Relaxed structures: P63/mmc Zr(0001) on Cc Cu2SiSe3(010)

14 cells of Zr(0001) on 3 of Cu2SiSe3(010), with [1-210] along [100]; the film is strained by +4.3% and −4.9% in the plane and −0.4% along its normal. The learned potential PET-MAD placed the film on the substrate, for up to three pairs of terminations. DFT then relaxed up to 6 Å on each side of the interface, with the rest of the substrate held and the rest of the film rigid, and the same atoms of each slab alone.

The interface (Cu48Se72Si24Zr70), relaxed in r2SCAN+rVV10:
214
Lattice="6.6531 0 0 -0.3295 18.9499 0 0 0 48" pbc="T T F"
Se 4.475 5.409 7.001
Se -0.07 11.726 7.001
Se 2.038 18.042 7.001
Se 0.068 2.44 7.16
Se 2.176 8.757 7.16
Se 4.284 15.073 7.16
Si 4.844 3.396 7.856
Si 0.299 9.713 7.856
Si 2.407 16.029 7.856
Cu 0.564 0.263 8.006
Cu 2.671 6.58 8.006
Cu 4.779 12.896 8.006
Cu 5.365 6.154 9.101
Cu 0.82 12.471 9.101
Cu 2.927 18.788 9.101
Se 3.399 2.298 9.154
Cu 1.105 3.074 9.246
Se 5.507 8.614 9.154
Cu 3.213 9.391 9.246
Se 0.962 14.931 9.154
Cu 5.321 15.707 9.246
Se 1.075 5.5 9.373
Se 3.182 11.817 9.373
Se 5.29 18.133 9.373
Cu 4.363 3.161 11.161
Se 4.387 5.552 11.216
Si 2.21 6.156 11.19
Cu 6.471 9.478 11.161
Se -0.159 11.869 11.216
Si 4.318 12.473 11.19
Cu 1.926 15.794 11.161
Se 1.949 18.186 11.216
Si -0.227 18.789 11.19
Se 0.008 2.242 11.269
Se 2.116 8.559 11.269
Se 4.224 14.876 11.269
Se 1.055 5.404 13.114
Se 3.163 11.721 13.114
Se 5.271 18.038 13.114
Se 3.349 2.386 13.183
Si 1.179 3.006 13.184
Cu 5.435 6.314 13.209
Se 5.457 8.702 13.183
Si 3.287 9.323 13.184
Cu 0.89 12.631 13.209
Se 0.912 15.019 13.183
Si 5.395 15.639 13.184
Cu 2.998 18.948 13.209
Se 0.04 2.358 15.022
Se 2.147 8.675 15.022
Se 4.255 14.992 15.022
Cu 2.163 6.3 15.057
Cu 4.271 12.616 15.057
Cu -0.275 18.933 15.057
Cu 4.435 3.141 15.173
Se 4.42 5.517 15.208
Cu -0.11 9.458 15.173
Se -0.125 11.833 15.208
Cu 1.998 15.774 15.173
Se 1.983 18.15 15.208
Cu 1.054 3.156 17.021
Se 1.077 5.544 17.047
Si 5.56 6.164 17.046
Cu 3.162 9.473 17.021
Se 3.184 11.861 17.047
Si 1.014 12.481 17.046
Cu 5.27 15.789 17.021
Se 5.292 18.177 17.047
Si 3.122 18.797 17.046
Se 3.327 2.246 17.116
Se 5.435 8.563 17.116
Se 0.89 14.879 17.116
Se 0.023 2.386 19.026
Si 4.506 3.006 19.027
Se 4.381 5.404 18.956
Se 2.131 8.702 19.026
Si -0.04 9.323 19.027
Se -0.164 11.721 18.956
Se 4.238 15.019 19.026
Si 2.068 15.639 19.027
Se 1.944 18.038 18.956
Cu 2.108 6.314 19.052
Cu 4.216 12.631 19.052
Cu -0.329 18.948 19.052
Se 3.366 2.358 20.865
Cu 5.489 6.3 20.9
Se 5.474 8.675 20.865
Cu 0.944 12.616 20.9
Se 0.929 14.992 20.865
Cu 3.052 18.933 20.9
Cu 1.109 3.141 21.015
Cu 3.217 9.458 21.015
Cu 5.324 15.774 21.015
Se 1.094 5.517 21.05
Se 3.201 11.833 21.05
Se 5.309 18.15 21.05
Cu 4.381 3.156 22.864
Se 4.403 5.544 22.89
Si 2.233 6.164 22.888
Cu -0.164 9.473 22.864
Se -0.142 11.861 22.89
Si 4.341 12.481 22.888
Cu 1.944 15.789 22.864
Se 1.966 18.177 22.89
Si -0.204 18.797 22.888
Se 0.001 2.246 22.959
Se 2.109 8.563 22.959
Se 4.217 14.879 22.959
Se 0.997 5.384 24.764
Si 3.263 9.412 24.845
Se 3.157 11.752 24.814
Se 0.921 14.951 24.834
Si 5.443 15.63 24.84
Se 5.342 18.037 24.832
Cu 3.108 18.911 24.837
Se 3.399 2.342 24.857
Si 1.231 2.979 24.872
Cu 5.355 6.414 24.873
Se 5.426 8.756 24.881
Cu 0.873 12.56 24.963
Cu 2.272 6.353 26.57
Se 2.035 8.752 26.643
Se 4.188 15.146 26.639
Cu 4.55 3.146 26.743
Cu -0.116 18.892 26.72
Se 0.181 2.344 26.773
Se 6.154 11.855 26.75
Cu 1.835 15.868 26.807
Se 4.478 5.506 26.885
Se 2.139 18.203 26.901
Cu 6.361 9.544 26.959
Se 1.031 5.349 28.599
Cu 4.538 16.549 28.626
Cu 4.56 14.085 28.733
Si 3.34 6.2 28.808
Cu 3.204 8.58 28.762
Se 1.247 14.492 28.773
Cu 1.407 2.871 28.905
Se 5.825 8.273 28.904
Si 6.322 12.577 28.871
Se 4.289 2.79 29.107
Se 3.354 11.198 29.136
Si 2.587 17.778 29.108
Se 6.109 18.5 29.097
Zr 5.711 4.543 30.589
Zr 0.978 7.289 30.678
Zr 6.036 10.09 30.835
Zr 6.18 15.277 30.789
Zr 2.892 15.396 30.806
Zr 2.428 4.493 30.874
Zr 1.363 12.605 30.937
Zr -0.01 1.716 30.96
Zr 4.242 7.311 31.022
Zr 3.205 1.619 31.124
Zr 4.554 12.694 31.064
Zr 4.456 17.959 31.063
Zr 2.544 9.906 31.241
Zr 1.14 17.993 31.211
Zr 0.665 3.691 33.344
Zr 4.174 3.805 33.299
Zr 5.98 6.357 33.311
Zr 2.481 6.468 33.42
Zr 6.3 11.85 33.439
Zr 1.276 14.601 33.361
Zr 4.603 14.603 33.446
Zr 5.33 0.985 33.523
Zr 0.858 9.027 33.482
Zr 4.432 9.216 33.47
Zr 6.278 17.147 33.498
Zr 1.909 0.999 33.627
Zr 2.817 11.895 33.58
Zr 3.045 17.241 33.589
Zr 0.276 1.788 36.044
Zr 3.603 1.788 36.044
Zr 2.13 4.496 36.044
Zr 5.457 4.496 36.044
Zr 0.657 7.203 36.044
Zr 3.984 7.203 36.044
Zr 2.511 9.91 36.044
Zr 5.838 9.91 36.044
Zr 1.038 12.617 36.044
Zr 4.365 12.617 36.044
Zr 2.892 15.324 36.044
Zr 6.219 15.324 36.044
Zr 1.42 18.031 36.044
Zr 4.746 18.031 36.044
Zr 2.02 0.981 38.65
Zr 5.347 0.981 38.65
Zr 0.547 3.688 38.65
Zr 3.874 3.688 38.65
Zr 2.401 6.395 38.65
Zr 5.728 6.395 38.65
Zr 0.928 9.102 38.65
Zr 4.255 9.102 38.65
Zr 2.782 11.809 38.65
Zr 6.109 11.809 38.65
Zr 1.31 14.517 38.65
Zr 4.636 14.517 38.65
Zr -0.163 17.224 38.65
Zr 3.163 17.224 38.65
Zr 0.3 1.789 41.07
Zr 3.626 1.789 41.07
Zr 2.154 4.496 41.07
Zr 5.48 4.496 41.07
Zr 0.681 7.204 41.07
Zr 4.007 7.204 41.07
Zr 2.535 9.911 41.07
Zr 5.861 9.911 41.07
Zr 1.062 12.618 41.07
Zr 4.388 12.618 41.07
Zr 2.916 15.325 41.07
Zr 6.242 15.325 41.07
Zr 1.443 18.032 41.07
Zr 4.77 18.032 41.07

The strained slab of P63/mmc Zr(0001) alone (Zr70), relaxed in r2SCAN+rVV10:
70
Lattice="6.6531 0 0 -0.3295 18.9499 0 0 0 24" pbc="T T F"
Zr 0.237 1.828 6.975
Zr 3.564 1.828 6.975
Zr 2.091 4.535 6.975
Zr 5.418 4.535 6.975
Zr 0.619 7.243 6.975
Zr 3.945 7.243 6.975
Zr 2.472 9.95 6.975
Zr 5.799 9.95 6.975
Zr 1 12.657 6.975
Zr 4.326 12.657 6.975
Zr 2.853 15.364 6.975
Zr 6.18 15.364 6.975
Zr 1.381 18.071 6.975
Zr 4.707 18.071 6.975
Zr 1.965 1.028 9.378
Zr 5.291 1.028 9.378
Zr 0.492 3.735 9.378
Zr 3.819 3.735 9.378
Zr 2.346 6.443 9.378
Zr 5.673 6.443 9.378
Zr 0.873 9.15 9.378
Zr 4.2 9.15 9.378
Zr 2.727 11.857 9.378
Zr 6.054 11.857 9.378
Zr 1.254 14.564 9.378
Zr 4.581 14.564 9.378
Zr -0.218 17.271 9.378
Zr 3.108 17.271 9.378
Zr 0.206 1.813 11.996
Zr 3.533 1.813 11.996
Zr 2.06 4.52 11.996
Zr 5.387 4.52 11.996
Zr 0.587 7.227 11.996
Zr 3.914 7.227 11.996
Zr 2.441 9.934 11.996
Zr 5.768 9.934 11.996
Zr 0.968 12.641 11.996
Zr 4.295 12.641 11.996
Zr 2.822 15.348 11.996
Zr 6.149 15.348 11.996
Zr 1.349 18.055 11.996
Zr 4.676 18.055 11.996
Zr 1.95 1.005 14.602
Zr 5.276 1.005 14.602
Zr 0.477 3.712 14.602
Zr 3.804 3.712 14.602
Zr 2.331 6.419 14.602
Zr 5.657 6.419 14.602
Zr 0.858 9.127 14.602
Zr 4.185 9.127 14.602
Zr 2.712 11.834 14.602
Zr 6.039 11.834 14.602
Zr 1.239 14.541 14.602
Zr 4.566 14.541 14.602
Zr -0.234 17.248 14.602
Zr 3.093 17.248 14.602
Zr 0.23 1.813 17.021
Zr 3.556 1.813 17.021
Zr 2.083 4.521 17.021
Zr 5.41 4.521 17.021
Zr 0.611 7.228 17.021
Zr 3.937 7.228 17.021
Zr 2.465 9.935 17.021
Zr 5.791 9.935 17.021
Zr 0.992 12.642 17.021
Zr 4.318 12.642 17.021
Zr 2.846 15.349 17.021
Zr 6.172 15.349 17.021
Zr 1.373 18.056 17.021
Zr 4.699 18.056 17.021
